Relaxed structures from a DFT study of SH on Se's site in free-standing monolayer 1T-PtSe2

They can include metastable forms and reference structures, such as a clean host or a free molecule. Learned potentials proposed many of the starting structures, and made any amorphous part.

A slab (HPt25SSe49, charge +2, net moment 1 μB), relaxed in r2SCAN+rVV10:
76
Lattice="18.4222 0 0 -9.2111 15.9541 0 0 0 19" pbc="T T F"
Se 1.865 1.05 7.608
Se 5.534 1.055 7.635
Se 9.215 1.06 7.647
Se 16.554 1.055 7.622
Se -0.006 4.284 7.619
Se 7.361 4.252 7.635
Se 11.057 4.254 7.646
Se 5.51 7.446 7.637
Se 9.202 7.448 7.633
Se 12.894 7.442 7.645
Se -3.684 10.634 7.646
Se 11.049 10.642 7.636
Se 7.36 10.65 7.639
Se -5.517 13.823 7.636
Se 12.892 1.064 7.658
Se 3.654 4.24 7.661
Se 14.759 4.243 7.678
Se -1.847 7.452 7.654
Se 1.829 7.456 7.65
Se -0.008 10.641 7.661
Se 3.669 10.647 7.652
Se -1.837 13.823 7.651
Se 1.837 13.831 7.663
Se 5.514 13.835 7.655
Se 9.209 13.861 7.665
Pt 11.055 0.004 8.99
Pt 14.733 0.002 8.987
Pt 1.852 3.194 8.966
Pt 5.529 3.188 8.96
Pt 9.21 3.193 8.969
Pt 12.891 3.198 8.983
Pt 16.568 3.201 8.979
Pt -0.004 6.391 8.982
Pt 3.682 6.381 8.969
Pt 7.363 6.382 8.962
Pt 11.044 6.386 8.969
Pt 14.73 6.386 8.98
Pt -1.845 9.574 8.987
Pt 1.84 9.577 8.988
Pt 5.524 9.575 8.969
Pt 9.207 9.574 8.963
Pt 12.892 9.572 8.969
Pt -7.365 12.761 8.962
Pt -3.677 12.758 8.973
Pt 0.003 12.764 8.992
Pt 3.684 12.766 8.991
Pt 7.371 12.766 8.973
Pt -9.207 15.944 8.97
Pt -5.513 15.946 8.962
Pt -1.833 15.952 8.973
S 0.004 2.128 10.032
Se 3.689 2.12 10.295
Se 7.369 2.133 10.291
Se 11.054 2.14 10.305
Se 14.738 2.131 10.316
Se -1.843 5.322 10.313
Se 1.842 5.314 10.305
Se 5.531 5.315 10.296
Se 9.207 5.323 10.294
Se 12.885 5.327 10.308
Se -3.692 8.507 10.303
Se 0.002 8.506 10.318
Se 3.696 8.499 10.3
Se 7.374 8.505 10.293
Se 11.049 8.51 10.295
Se -5.529 11.698 10.292
Se -1.84 11.698 10.317
Se 1.851 11.698 10.324
Se 5.544 11.696 10.303
Se 9.219 11.695 10.298
Se -7.358 14.89 10.296
Se -3.678 14.889 10.3
Se 0.005 14.895 10.318
Se 3.692 14.895 10.322
Se 7.376 14.893 10.31
H 0.016 2.126 11.392

A slab (HPt25SSe49, charge +1), relaxed in r2SCAN+rVV10:
76
Lattice="18.4222 0 0 -9.2111 15.9541 0 0 0 19" pbc="T T F"
Se 1.866 1.049 7.616
Se 16.557 1.05 7.617
Se 7.363 4.249 7.644
Se 11.06 4.249 7.644
Se -0.001 4.282 7.615
Se 5.519 7.444 7.645
Se 9.212 7.446 7.636
Se 12.904 7.444 7.645
Se 7.368 10.645 7.646
Se 11.055 10.645 7.646
Se 5.53 1.057 7.654
Se 9.212 1.056 7.657
Se 12.893 1.057 7.655
Se 3.661 4.241 7.669
Se 14.763 4.241 7.671
Se -1.838 7.452 7.655
Se 1.839 7.452 7.654
Se -3.677 10.641 7.658
Se 0 10.64 7.669
Se 3.678 10.641 7.658
Se -5.519 13.827 7.656
Se -1.839 13.825 7.669
Se 1.84 13.825 7.669
Se 5.52 13.828 7.656
Se 9.212 13.855 7.672
Pt 7.371 0 8.987
Pt 11.052 0 8.987
Pt 1.853 3.197 8.968
Pt 5.528 3.192 8.973
Pt 9.212 3.191 8.97
Pt 12.895 3.192 8.974
Pt 16.57 3.197 8.971
Pt -3.686 6.383 8.975
Pt 0 6.388 8.979
Pt 3.686 6.383 8.974
Pt 7.37 6.383 8.963
Pt 11.053 6.383 8.963
Pt -5.526 9.573 8.971
Pt -1.842 9.574 8.988
Pt 1.843 9.574 8.988
Pt 5.527 9.573 8.972
Pt 9.212 9.572 8.965
Pt -7.369 12.762 8.976
Pt -3.683 12.763 8.988
Pt 0 12.764 8.996
Pt 3.684 12.763 8.989
Pt 7.37 12.762 8.977
Pt 9.212 15.943 8.971
Pt -5.521 15.951 8.979
Pt 5.522 15.952 8.98
S 0.002 2.129 10.026
Se 3.683 2.128 10.305
Se 7.368 2.138 10.297
Se 11.055 2.138 10.297
Se 14.739 2.128 10.307
Se -1.841 5.318 10.306
Se 1.842 5.317 10.305
Se 5.534 5.322 10.298
Se 9.211 5.323 10.288
Se 12.889 5.322 10.299
Se -3.692 8.503 10.298
Se 0 8.505 10.313
Se 3.693 8.503 10.298
Se 7.374 8.506 10.289
Se 11.05 8.507 10.289
Se -5.535 11.696 10.299
Se -1.846 11.698 10.317
Se 1.846 11.698 10.317
Se 5.536 11.696 10.3
Se 9.212 11.693 10.301
Se -7.369 14.893 10.307
Se -3.688 14.894 10.313
Se 0 14.896 10.317
Se 3.688 14.893 10.314
Se 7.37 14.893 10.308
H 0.005 2.131 11.385

A slab (HPt25SSe49, net moment 1 μB), relaxed in r2SCAN+rVV10:
76
Lattice="18.4222 0 0 -9.2111 15.9541 0 0 0 19" pbc="T T F"
Se 14.6 4.334 7.586
Se 5.533 1.055 7.737
Se 9.216 1.06 7.707
Se 12.918 1.053 7.707
Se 7.351 4.26 7.713
Se 11.02 4.264 7.673
Se -1.822 7.432 7.706
Se 1.847 7.43 7.75
Se 5.504 7.442 7.745
Se 9.184 7.461 7.705
Se 12.871 7.47 7.673
Se -3.679 10.635 7.707
Se 0.014 10.628 7.724
Se 3.688 10.635 7.742
Se 11.039 10.649 7.713
Se 7.361 10.659 7.747
Se -5.516 13.826 7.738
Se -1.83 13.82 7.721
Se 1.857 13.819 7.725
Se 1.88 1.042 7.777
Se 16.637 1.073 7.79
Se 0.019 4.202 7.787
Se 3.634 4.231 7.783
Se 5.543 13.831 7.752
Se 9.206 13.883 7.785
Pt 11.066 0.002 9.032
Pt 9.206 3.192 9.025
Pt 12.879 3.207 8.989
Pt 16.508 3.234 8.985
Pt 7.361 6.384 9.047
Pt 11.039 6.39 9.004
Pt 14.715 6.388 8.989
Pt -5.53 9.577 9.025
Pt -1.837 9.561 9.032
Pt 9.206 9.578 9.048
Pt -3.67 12.752 9.047
Pt 0.011 12.757 9.047
Pt -1.825 15.947 9.047
Pt 0.051 0.004 9.146
Pt 14.753 0.013 9.065
Pt 1.864 3.146 9.143
Pt 5.534 3.186 9.06
Pt -0.003 6.363 9.063
Pt 3.676 6.37 9.085
Pt 1.845 9.565 9.062
Pt 5.524 9.574 9.068
Pt -7.361 12.759 9.062
Pt 3.692 12.766 9.063
Pt 7.375 12.777 9.087
Pt -5.493 15.935 9.088
Se 11.059 2.137 10.341
Se 14.723 2.174 10.331
Se -1.889 5.31 10.33
Se 9.215 5.319 10.347
Se 12.879 5.328 10.316
Se -3.69 8.499 10.341
Se 11.055 8.505 10.348
Se 3.745 2.102 10.428
Se 7.385 2.123 10.368
Se 1.827 5.308 10.423
Se 5.537 5.309 10.392
Se -0.009 8.501 10.373
Se 3.685 8.505 10.393
Se 7.373 8.506 10.38
Se -5.515 11.688 10.369
Se -1.832 11.684 10.364
Se 1.846 11.698 10.381
Se 5.531 11.701 10.394
Se 9.224 11.695 10.393
Se -7.315 14.851 10.43
Se -3.644 14.868 10.391
Se 0.019 14.89 10.364
Se 3.687 14.903 10.374
Se 7.37 14.908 10.426
S 0.276 1.968 10.516
H 1.166 1.456 11.414

A slab (HPt25SSe49, net moment 1 μB), relaxed in r2SCAN+rVV10:
76
Lattice="18.4222 0 0 -9.2111 15.9541 0 0 0 19" pbc="T T F"
Se 14.608 4.33 7.989
Se 5.539 1.052 8.128
Se 9.22 1.058 8.094
Se 12.922 1.052 8.104
Se 7.351 4.265 8.095
Se 11.017 4.267 8.053
Se -1.818 7.429 8.104
Se 5.497 7.443 8.143
Se 9.176 7.466 8.088
Se 12.867 7.472 8.053
Se -3.675 10.632 8.094
Se 0.018 10.625 8.12
Se 3.688 10.635 8.141
Se 11.036 10.647 8.095
Se 7.357 10.664 8.143
Se -5.51 13.823 8.128
Se -1.823 13.817 8.112
Se 1.862 13.818 8.12
Se 1.89 1.037 8.186
Se 16.647 1.08 8.224
Se 0.02 4.189 8.224
Se 3.633 4.232 8.181
Se 1.843 7.423 8.157
Se 5.547 13.838 8.158
Se 9.205 13.884 8.181
Pt 11.068 0.002 9.426
Pt 5.54 3.183 9.448
Pt 9.205 3.194 9.407
Pt 12.869 3.212 9.378
Pt 16.483 3.248 9.415
Pt 7.359 6.385 9.436
Pt 11.033 6.394 9.384
Pt 14.707 6.396 9.378
Pt -1.836 9.56 9.426
Pt 9.204 9.581 9.436
Pt 12.891 9.578 9.407
Pt -3.664 12.748 9.436
Pt -7.355 12.757 9.448
Pt 0.016 12.755 9.441
Pt -1.818 15.945 9.436
Pt 14.754 0.014 9.476
Pt -0.004 6.362 9.475
Pt 3.675 6.367 9.489
Pt 1.846 9.563 9.462
Pt 5.524 9.575 9.466
Pt 3.695 12.766 9.462
Pt 7.378 12.78 9.489
Pt -5.48 15.928 9.485
Pt 0.067 -0.001 9.561
Pt 1.877 3.134 9.561
Se 11.053 2.141 10.729
Se 14.688 2.175 10.747
Se -1.908 5.339 10.747
Se 9.214 5.321 10.73
Se 12.867 5.335 10.701
Se -3.695 8.503 10.729
Se 11.053 8.506 10.73
Se 3.773 2.093 10.83
Se 7.392 2.123 10.754
H -0.759 2.566 10.779
Se 1.831 5.304 10.835
Se 5.542 5.305 10.784
Se -0.009 8.505 10.774
Se 3.687 8.504 10.795
Se 7.375 8.506 10.773
Se -5.511 11.683 10.754
Se -1.829 11.682 10.757
Se 1.849 11.697 10.778
Se 5.532 11.701 10.795
Se 9.231 11.694 10.784
Se -7.294 14.833 10.831
Se -3.631 14.861 10.783
Se 0.023 14.889 10.757
Se 3.684 14.901 10.774
Se 7.376 14.908 10.835
S 0.455 1.865 11.011

A slab (HPt25SSe49, net moment 1 μB), relaxed in r2SCAN+rVV10:
76
Lattice="18.4222 0 0 -9.2111 15.9541 0 0 0 19" pbc="T T F"
Se 14.58 4.346 7.584
Se 5.514 1.066 7.737
Se 9.196 1.072 7.706
Se 12.898 1.065 7.705
Se 7.33 4.273 7.711
Se 10.999 4.276 7.67
Se -1.842 7.444 7.705
Se 5.483 7.454 7.745
Se 9.162 7.474 7.702
Se 12.851 7.482 7.67
Se -3.698 10.646 7.706
Se -0.005 10.639 7.725
Se 3.667 10.647 7.742
Se 7.34 10.671 7.745
Se 11.019 10.662 7.711
Se -5.535 13.838 7.737
Se -1.849 13.831 7.721
Se 1.838 13.831 7.725
Se 1.861 1.054 7.777
Se 16.616 1.083 7.785
Se 0.002 4.215 7.785
Se 3.613 4.243 7.783
Se 1.827 7.443 7.75
Se 5.522 13.843 7.75
Se 9.186 13.896 7.783
Pt 7.367 0.005 9.046
Pt 11.046 0.014 9.031
Pt 9.186 3.205 9.023
Pt 12.859 3.22 8.986
Pt 16.489 3.244 8.979
Pt 7.341 6.396 9.046
Pt 11.019 6.403 9.001
Pt 14.695 6.4 8.986
Pt -1.857 9.573 9.031
Pt 9.185 9.591 9.045
Pt 12.872 9.589 9.023
Pt -3.689 12.763 9.046
Pt -0.008 12.769 9.047
Pt 0.03 0.016 9.144
Pt 14.733 0.025 9.062
Pt 1.844 3.158 9.144
Pt 5.514 3.198 9.059
Pt -0.023 6.374 9.062
Pt 3.656 6.382 9.085
Pt 1.825 9.577 9.063
Pt 5.504 9.586 9.067
Pt 3.672 12.778 9.063
Pt 7.355 12.789 9.085
Pt 11.042 12.772 9.059
Pt -5.512 15.946 9.088
Se 11.04 2.15 10.339
Se 14.704 2.187 10.327
Se -1.91 5.319 10.327
Se 9.195 5.332 10.345
Se 12.858 5.341 10.313
Se -3.71 8.51 10.339
Se 11.034 8.517 10.345
Se 3.726 2.114 10.428
Se 7.366 2.136 10.366
Se 1.807 5.321 10.423
Se 5.518 5.321 10.391
Se -0.029 8.513 10.373
Se 3.666 8.517 10.393
Se 7.354 8.518 10.379
Se -5.535 11.7 10.366
Se -1.852 11.695 10.364
Se 1.826 11.71 10.382
Se 5.511 11.713 10.393
Se 9.205 11.707 10.391
Se -7.336 14.862 10.428
Se -3.663 14.879 10.39
Se 0 14.902 10.364
Se 3.667 14.915 10.373
Se 7.35 14.921 10.423
S 0.252 1.983 10.513
H 1.137 1.471 11.416

A slab (HPt25SSe49, charge +1), relaxed in HSE06:
76
Lattice="18.4601 0 0 -9.23 15.9869 0 0 0 19" pbc="T T F"
Se 1.868 1.052 7.635
Se 16.592 1.053 7.636
Se 0 4.289 7.634
Se 9.23 7.461 7.649
Se 5.541 1.059 7.671
Se 9.23 1.057 7.673
Se 12.92 1.059 7.672
Se 3.666 4.248 7.687
Se 14.795 4.248 7.687
Se 7.378 4.257 7.659
Se 11.083 4.257 7.659
Se -1.841 7.467 7.671
Se 1.842 7.467 7.671
Se 5.529 7.458 7.659
Se 12.931 7.458 7.659
Se -3.684 10.663 7.673
Se 0 10.662 7.686
Se 3.685 10.663 7.673
Se 7.382 10.667 7.66
Se 11.079 10.667 7.659
Se -5.53 13.856 7.672
Se -1.843 13.854 7.686
Se 1.843 13.854 7.686
Se 5.531 13.857 7.672
Se 9.23 13.887 7.688
Pt 7.386 0 8.982
Pt 11.075 0 8.982
Pt 1.855 3.203 8.967
Pt 5.54 3.199 8.968
Pt 9.23 3.197 8.963
Pt 12.921 3.199 8.968
Pt 16.605 3.203 8.967
Pt -3.693 6.396 8.968
Pt 0 6.401 8.974
Pt 3.694 6.396 8.968
Pt 7.385 6.395 8.955
Pt 11.075 6.395 8.955
Pt -5.538 9.592 8.963
Pt -1.846 9.594 8.982
Pt 1.847 9.594 8.982
Pt 5.538 9.592 8.963
Pt 9.23 9.591 8.955
Pt -7.384 12.788 8.968
Pt -3.691 12.789 8.982
Pt 0 12.79 8.991
Pt 3.691 12.789 8.982
Pt 7.385 12.788 8.968
Pt -5.532 15.984 8.975
Pt 5.533 15.984 8.975
Pt 9.23 15.977 8.969
S 0.001 2.132 10.012
Se 3.691 2.133 10.278
Se 7.383 2.143 10.269
Se 11.078 2.143 10.269
Se 14.769 2.133 10.278
Se -1.846 5.328 10.278
Se 1.847 5.327 10.278
Se 5.546 5.333 10.27
Se 9.23 5.335 10.258
Se 12.915 5.333 10.27
Se -3.701 8.52 10.269
Se 0 8.522 10.286
Se 3.701 8.52 10.269
Se 7.389 8.524 10.258
Se 11.072 8.524 10.258
Se -5.548 11.719 10.269
Se -1.85 11.721 10.29
Se 1.85 11.721 10.29
Se 5.549 11.719 10.269
Se 9.23 11.715 10.27
Se -7.385 14.921 10.279
Se -3.695 14.923 10.286
Se 0 14.926 10.29
Se 3.696 14.923 10.286
Se 7.386 14.921 10.279
H 0.003 2.132 11.366

A slab (HPt25SSe49, net moment 1 μB), relaxed in HSE06:
76
Lattice="18.4601 0 0 -9.23 15.9869 0 0 0 19" pbc="T T F"
Se 14.621 4.348 7.583
Se 5.546 1.054 7.749
Se 9.235 1.06 7.714
Se 12.946 1.054 7.712
Se 7.364 4.269 7.72
Se 11.038 4.274 7.674
Se -1.824 7.446 7.712
Se 9.198 7.479 7.709
Se 12.893 7.488 7.674
Se 0.017 10.648 7.732
Se -3.685 10.656 7.714
Se 11.061 10.673 7.721
Se -1.831 13.847 7.731
Se 1.864 13.846 7.733
Se -5.524 13.854 7.75
Se 1.888 1.041 7.795
Se 16.678 1.069 7.804
Se 0.029 4.207 7.802
Se 3.642 4.237 7.796
Se 1.853 7.444 7.761
Se 5.514 7.457 7.756
Se 3.696 10.656 7.752
Se 7.376 10.682 7.756
Se 5.557 13.858 7.762
Se 9.228 13.912 7.797
Pt 11.09 0.001 9.017
Pt 5.548 3.191 9.049
Pt 9.225 3.199 9.007
Pt 12.899 3.216 8.967
Pt 16.542 3.24 8.968
Pt 7.376 6.397 9.032
Pt 11.059 6.405 8.983
Pt 14.74 6.406 8.966
Pt -5.541 9.596 9.008
Pt -1.84 9.58 9.016
Pt 1.85 9.583 9.05
Pt 9.225 9.598 9.033
Pt -3.674 12.776 9.035
Pt 0.014 12.781 9.033
Pt -1.825 15.978 9.034
Pt 0.058 0.001 9.143
Pt 14.785 0.014 9.051
Pt 1.874 3.148 9.142
Pt -0.003 6.374 9.05
Pt 3.684 6.381 9.075
Pt 5.536 9.593 9.056
Pt -7.373 12.785 9.05
Pt 3.702 12.791 9.051
Pt 7.392 12.803 9.077
Pt -5.499 15.964 9.082
Se 7.403 2.127 10.332
Se 11.081 2.142 10.301
Se 14.745 2.183 10.287
Se -1.901 5.324 10.287
Se 9.235 5.33 10.308
Se 12.902 5.341 10.271
Se -3.698 8.517 10.301
Se -0.009 8.518 10.337
Se 7.39 8.523 10.345
Se 11.078 8.521 10.308
Se -5.524 11.71 10.333
Se -1.833 11.705 10.328
Se 1.852 11.721 10.346
Se 0.023 14.919 10.328
Se 3.695 14.934 10.338
Se 3.76 2.104 10.4
Se 1.832 5.319 10.392
Se 5.551 5.319 10.358
Se 3.694 8.521 10.36
Se 5.543 11.725 10.36
Se 9.245 11.717 10.359
Se -7.325 14.877 10.4
Se -3.645 14.894 10.359
Se 7.387 14.939 10.393
S 0.293 1.962 10.501
H 1.161 1.462 11.417

A slab (HPt25SSe49, charge -1), relaxed in r2SCAN+rVV10:
76
Lattice="18.4222 0 0 -9.2111 15.9541 0 0 0 19" pbc="T T F"
Se 14.507 4.388 7.953
Se 9.222 1.063 8.15
Se 10.999 4.271 8.108
Se 12.854 7.485 8.108
Se -3.678 10.628 8.149
Se 1.902 1.03 8.229
Se 5.547 1.055 8.181
Se 12.925 1.055 8.156
Se 3.65 4.241 8.226
Se 7.359 4.275 8.151
Se -1.819 7.425 8.156
Se 1.848 7.418 8.215
Se 5.499 7.446 8.21
Se 9.17 7.47 8.155
Se 0.023 10.619 8.168
Se 3.693 10.632 8.202
Se 11.031 10.636 8.151
Se 7.355 10.661 8.21
Se -5.509 13.814 8.181
Se -1.818 13.814 8.157
Se 1.869 13.816 8.168
Se 5.554 13.836 8.215
Se 9.207 13.864 8.226
Se 16.662 1.088 8.289
Se 0.02 4.172 8.289
Pt 12.86 3.212 9.424
Pt 11.031 6.395 9.441
Pt 14.702 6.403 9.424
Pt 11.072 0.002 9.475
Pt 14.762 0.022 9.527
Pt 5.544 3.18 9.506
Pt 9.198 3.194 9.469
Pt 16.474 3.252 9.463
Pt -0.007 6.351 9.526
Pt 7.357 6.385 9.502
Pt -1.834 9.557 9.475
Pt 1.847 9.559 9.517
Pt 5.524 9.575 9.534
Pt 9.203 9.582 9.502
Pt 12.887 9.584 9.468
Pt -3.659 12.746 9.487
Pt -7.35 12.754 9.506
Pt 0.02 12.752 9.488
Pt 3.699 12.767 9.517
Pt -5.473 15.924 9.534
Pt -1.814 15.942 9.487
Pt 1.891 3.121 9.604
Pt 3.675 6.363 9.55
Pt 7.381 12.782 9.55
Pt -9.126 15.948 9.604
H -0.818 2.6 10.566
Se 12.871 5.333 10.737
Se 7.387 2.108 10.82
Se 11.048 2.132 10.79
Se 14.678 2.191 10.777
Se -1.927 5.339 10.777
Se 5.54 5.296 10.845
Se 9.214 5.317 10.791
Se -3.691 8.512 10.79
Se -0.011 8.501 10.824
Se 7.373 8.507 10.843
Se 11.056 8.508 10.791
Se -5.5 11.694 10.82
Se -1.822 11.682 10.805
Se 1.848 11.697 10.83
Se 9.237 11.7 10.845
Se -3.624 14.856 10.834
Se 0.026 14.883 10.805
Se 3.686 14.905 10.824
Se 3.767 2.079 10.883
Se 1.828 5.287 10.881
Se 3.681 8.503 10.859
Se 5.531 11.706 10.859
Se -7.284 14.844 10.883
Se 7.39 14.92 10.881
S 0.505 1.837 11.047

A slab (HPt25SSe49, charge -1), relaxed in HSE06:
76
Lattice="18.4601 0 0 -9.23 15.9869 0 0 0 19" pbc="T T F"
Se 14.508 4.414 7.964
Se 11.016 4.281 8.138
Se 12.877 7.504 8.138
Se 5.558 1.057 8.212
Se 9.24 1.066 8.18
Se 12.95 1.056 8.186
Se 7.371 4.282 8.187
Se -1.824 7.441 8.186
Se 1.854 7.434 8.247
Se 5.51 7.462 8.245
Se 9.185 7.486 8.188
Se -3.687 10.65 8.18
Se 0.024 10.641 8.199
Se 3.701 10.653 8.235
Se 7.369 10.682 8.245
Se 11.053 10.66 8.186
Se -5.52 13.843 8.212
Se -1.822 13.842 8.187
Se 1.873 13.843 8.199
Se 5.565 13.862 8.247
Se 1.906 1.032 8.262
Se 16.698 1.084 8.322
Se 0.026 4.182 8.322
Se 3.66 4.25 8.259
Se 9.226 13.889 8.258
Pt 12.88 3.221 9.427
Pt 11.052 6.409 9.449
Pt 14.727 6.419 9.427
Pt 11.094 0.002 9.483
Pt 14.791 0.023 9.535
Pt 5.555 3.186 9.517
Pt 9.216 3.2 9.479
Pt 16.51 3.258 9.465
Pt -0.008 6.364 9.535
Pt 7.372 6.398 9.514
Pt -1.838 9.576 9.483
Pt 1.85 9.579 9.527
Pt 5.534 9.595 9.547
Pt 9.221 9.601 9.514
Pt 12.913 9.603 9.479
Pt -7.366 12.781 9.517
Pt -3.667 12.772 9.496
Pt 0.02 12.778 9.496
Pt 3.706 12.793 9.527
Pt -5.484 15.956 9.544
Pt -1.818 15.974 9.496
Pt 1.898 3.126 9.615
Pt 3.682 6.376 9.562
Pt 7.396 12.808 9.562
Pt -9.142 15.978 9.615
H -0.798 2.593 10.568
Se 12.898 5.343 10.719
Se 7.4 2.111 10.808
Se 11.067 2.133 10.778
Se 14.705 2.199 10.755
Se 5.551 5.307 10.836
Se 9.233 5.327 10.78
Se -1.936 5.35 10.755
Se -3.698 8.534 10.778
Se -0.013 8.519 10.811
Se 3.688 8.521 10.849
Se 7.388 8.524 10.834
Se 11.079 8.525 10.78
Se -5.512 11.72 10.808
Se -1.826 11.706 10.791
Se 1.851 11.721 10.817
Se 5.541 11.731 10.849
Se 9.256 11.724 10.835
Se -3.631 14.886 10.821
Se 0.025 14.913 10.791
Se 3.692 14.936 10.811
Se 3.778 2.083 10.871
Se 1.832 5.297 10.868
Se -7.299 14.872 10.871
Se 7.404 14.95 10.868
S 0.502 1.842 11.036

A slab (HPt25SSe49, charge -2, net moment 1 μB), relaxed in r2SCAN+rVV10:
76
Lattice="18.4222 0 0 -9.2111 15.9541 0 0 0 19" pbc="T T F"
Se 14.513 4.385 7.946
Se 9.223 1.061 8.137
Se 7.358 4.268 8.148
Se 10.999 4.274 8.105
Se -1.815 7.418 8.15
Se 12.852 7.483 8.104
Se -3.675 10.629 8.136
Se 0.014 10.621 8.149
Se 11.038 10.64 8.145
Se 1.897 1.033 8.227
Se 5.544 1.041 8.165
Se 12.933 1.055 8.151
Se 3.647 4.246 8.229
Se 1.851 7.413 8.226
Se 5.497 7.445 8.229
Se 9.169 7.47 8.168
Se 3.692 10.633 8.214
Se 7.354 10.663 8.229
Se -5.498 13.822 8.166
Se -1.825 13.817 8.151
Se 1.866 13.822 8.152
Se 5.56 13.836 8.226
Se 9.201 13.865 8.228
Se 16.664 1.088 8.295
Se 0.022 4.171 8.295
Pt 12.861 3.212 9.419
Pt 11.032 6.395 9.443
Pt 14.703 6.402 9.418
Pt 11.076 0 9.466
Pt 14.763 0.023 9.532
Pt 5.547 3.179 9.505
Pt 9.197 3.196 9.466
Pt 16.475 3.252 9.469
Pt -0.007 6.35 9.531
Pt 7.359 6.374 9.51
Pt -1.829 9.554 9.465
Pt 1.842 9.562 9.522
Pt 5.519 9.578 9.546
Pt 9.214 9.586 9.51
Pt 12.883 9.582 9.464
Pt -3.665 12.742 9.477
Pt 0.033 12.745 9.477
Pt -7.35 12.752 9.504
Pt 3.695 12.769 9.522
Pt -5.472 15.924 9.527
Pt -1.814 15.95 9.477
Pt 1.893 3.12 9.609
Pt 3.675 6.359 9.562
Pt 7.385 12.784 9.562
Pt -9.124 15.947 9.608
H -0.826 2.605 10.568
Se 12.877 5.33 10.734
Se 7.393 2.111 10.818
Se 11.052 2.128 10.783
Se 14.674 2.194 10.78
Se -1.932 5.341 10.78
Se 9.221 5.318 10.803
Se -3.686 8.511 10.781
Se -0.018 8.5 10.826
Se 7.371 8.507 10.849
Se 11.059 8.501 10.803
Se -5.5 11.688 10.815
Se -1.82 11.68 10.786
Se 1.853 11.695 10.835
Se -3.622 14.856 10.819
Se 0.029 14.882 10.787
Se 3.683 14.911 10.826
Se 3.773 2.076 10.88
Se 1.825 5.281 10.893
Se 5.541 5.306 10.859
Se 3.694 8.494 10.878
Se 5.542 11.701 10.877
Se 9.231 11.695 10.859
Se -7.28 14.841 10.88
Se 7.393 14.925 10.892
S 0.509 1.834 11.054

A slab (HPt25SSe49, charge +1), relaxed in HSE06:
76
Lattice="18.4601 0 0 -9.23 15.9869 0 0 0 19" pbc="T T F"
Se 1.891 1.04 7.634
Se 16.614 1.04 7.635
Se 0.022 4.276 7.635
Se 9.252 7.448 7.647
Se 5.563 1.046 7.67
Se 9.252 1.044 7.672
Se 12.942 1.046 7.67
Se 3.687 4.235 7.687
Se 7.4 4.244 7.658
Se 11.105 4.244 7.657
Se 14.818 4.235 7.686
Se 5.551 7.445 7.658
Se 12.953 7.445 7.658
Se -1.819 7.454 7.67
Se 1.864 7.454 7.671
Se -3.662 10.65 7.672
Se 0.022 10.649 7.685
Se 3.707 10.65 7.672
Se 7.404 10.654 7.658
Se 11.101 10.654 7.658
Se -5.508 13.844 7.67
Se -1.821 13.841 7.684
Se 1.865 13.841 7.684
Se 5.553 13.844 7.671
Se 9.252 13.874 7.686
Pt -1.833 3.19 8.967
Pt 1.878 3.19 8.967
Pt 5.562 3.186 8.967
Pt 9.252 3.185 8.962
Pt 12.943 3.186 8.966
Pt -3.671 6.383 8.967
Pt 0.022 6.388 8.974
Pt 3.716 6.383 8.967
Pt 7.407 6.383 8.954
Pt 11.098 6.382 8.953
Pt -5.516 9.579 8.962
Pt -1.824 9.581 8.981
Pt 1.869 9.581 8.981
Pt 5.56 9.579 8.962
Pt 9.252 9.578 8.954
Pt -7.362 12.775 8.967
Pt -3.669 12.776 8.981
Pt 0.022 12.777 8.989
Pt 3.713 12.776 8.981
Pt 7.407 12.775 8.967
Pt -9.208 15.963 8.967
Pt -5.51 15.971 8.974
Pt -1.822 15.974 8.981
Pt 1.867 15.974 8.981
Pt 5.555 15.971 8.974
S 0.023 2.118 10.012
Se 3.714 2.12 10.278
Se 7.405 2.13 10.268
Se 11.1 2.13 10.267
Se 14.791 2.12 10.277
Se -1.825 5.315 10.278
Se 1.869 5.315 10.278
Se 5.568 5.32 10.269
Se 9.253 5.322 10.257
Se 12.937 5.32 10.268
Se -3.679 8.507 10.268
Se 0.022 8.51 10.285
Se 3.723 8.507 10.268
Se 7.411 8.511 10.257
Se 11.094 8.511 10.257
Se -5.526 11.706 10.268
Se -1.828 11.709 10.288
Se 1.872 11.709 10.288
Se 5.57 11.707 10.268
Se 9.252 11.702 10.269
Se -7.363 14.908 10.277
Se -3.673 14.91 10.285
Se 0.022 14.913 10.288
Se 3.717 14.91 10.285
Se 7.408 14.908 10.278
H 0.024 2.118 11.366
